Relaxed surfaces of Ti2PoO6 (P-1)

Miller indices refer to the conventional cell with roughly a = 5.2 Å, b = 6.7 Å, c = 7.4 Å, alpha = 106.3°, beta = 110.4°, gamma = 98.8°. A slab's termination, or an adsorbate's site, needn't be the most stable one. Unless it was free, the lattice is the bulk crystal's, which may come from another functional.

A (110) slab (48 O, 8 Po and 16 Ti atoms), relaxed in r2SCAN:
72
Lattice="7.4341 0 0 0.0539 9.0768 0 0 0 26.9574" pbc="T T F"
O 0.911 1.178 7.468
O 4.749 1.174 7.464
O 6.551 7.923 7.794
O 2.872 8.151 7.89
O 4.42 4.086 8.15
O 1.271 4.06 8.234
Ti 1.042 8.565 8.227
Ti 4.69 8.597 8.248
Po 2.813 5.452 8.593
Po 6.537 5.815 8.604
Ti 4.683 2.394 8.834
Ti 1.005 2.316 8.876
O 0.943 6.695 8.999
O 4.77 6.729 9.157
O 6.578 2.626 9.262
O 2.841 2.307 9.427
O 0.894 0.328 9.802
O 4.739 0.409 9.821
O 2.785 4.999 10.571
O 6.656 5.096 10.576
O 4.707 3.044 10.812
O 0.988 2.696 11.065
Ti 6.529 3.001 11.241
Ti 2.898 2.951 11.317
O 2.562 7.729 11.58
O 6.875 7.738 11.688
Po 4.774 8.966 11.902
Po 0.942 0.027 11.965
O 6.274 1.294 12.06
O 3.186 1.335 12.232
Ti 6.625 5.896 12.281
Ti 2.851 5.982 12.257
O 4.758 6.311 12.552
O 6.484 4.003 12.827
O 1.013 5.956 12.778
O 2.942 4.071 12.868
O 0.974 8.453 14.089
O 4.865 8.522 14.13
O 2.903 6.569 14.18
O 6.592 6.213 14.406
O 0.676 2.113 14.725
Ti 1.065 6.543 14.7
Ti 4.725 6.629 14.677
O 5.022 2.154 14.897
Po 2.92 3.421 14.993
Po 6.575 3.558 15.055
O 4.475 4.787 15.269
O 1.354 4.796 15.378
Ti 0.964 0.497 15.64
Ti 4.767 0.447 15.717
O 2.874 0.752 15.893
O 6.588 0.404 16.145
O 4.694 7.428 16.382
O 1.13 7.526 16.386
O 6.557 3.039 17.136
O 2.968 3.12 17.155
O 1.021 1.141 17.53
O 4.717 0.821 17.695
O 6.58 5.795 17.8
O 2.972 5.829 17.958
Ti 2.857 1.132 18.081
Ti 6.613 1.053 18.123
Po 4.813 6.71 18.354
Po 1.103 7.073 18.364
Ti 6.659 3.927 18.709
Ti 2.873 3.959 18.73
O 2.645 8.464 18.723
O 6.93 8.439 18.808
O 1.044 4.374 19.067
O 4.799 4.602 19.163
O 2.95 2.27 19.489
O 6.546 2.273 19.493

A (010) slab (24 O, 4 Po and 8 Ti atoms), relaxed in r2SCAN:
36
Lattice="5.2192 0 0 2.5873 6.9694 0 0 0 27.0342" pbc="T T F"
Po 2.188 4.152 7.584
O 5.718 3.184 7.972
O 6.909 5.986 8.038
O 3.246 3.753 9.217
O 1.988 0.05 9.333
O 4.685 1.146 9.824
Ti 5.026 2.996 9.812
Ti 6.206 6.519 9.814
O 5.978 4.664 10.158
O 1.412 2.399 10.687
Ti 1.147 0.519 10.952
Ti 2.347 4.022 11.206
O 2.649 5.933 11.181
O 4.072 3.328 11.517
O 2.809 0.037 11.67
O 5.584 1.115 12.762
O 1.616 3.94 12.875
Po 6.521 6.572 13.465
Po 5.044 2.928 13.569
O 4.73 5.56 14.159
O 3.394 1.416 14.272
O 0.949 2.494 15.364
O 7.493 6.172 15.517
Ti 3.999 5.478 15.828
O 3.696 3.567 15.853
Ti 2.612 2.011 16.082
O 2.347 0.131 16.347
O 5.587 4.836 16.876
O 4.293 1.384 17.21
Ti 5.359 2.981 17.22
Ti 6.539 6.504 17.222
O 1.77 2.48 17.701
O 3.1 5.747 17.817
O 4.656 3.514 18.996
O 5.847 6.316 19.062
Po 4.158 5.348 19.45
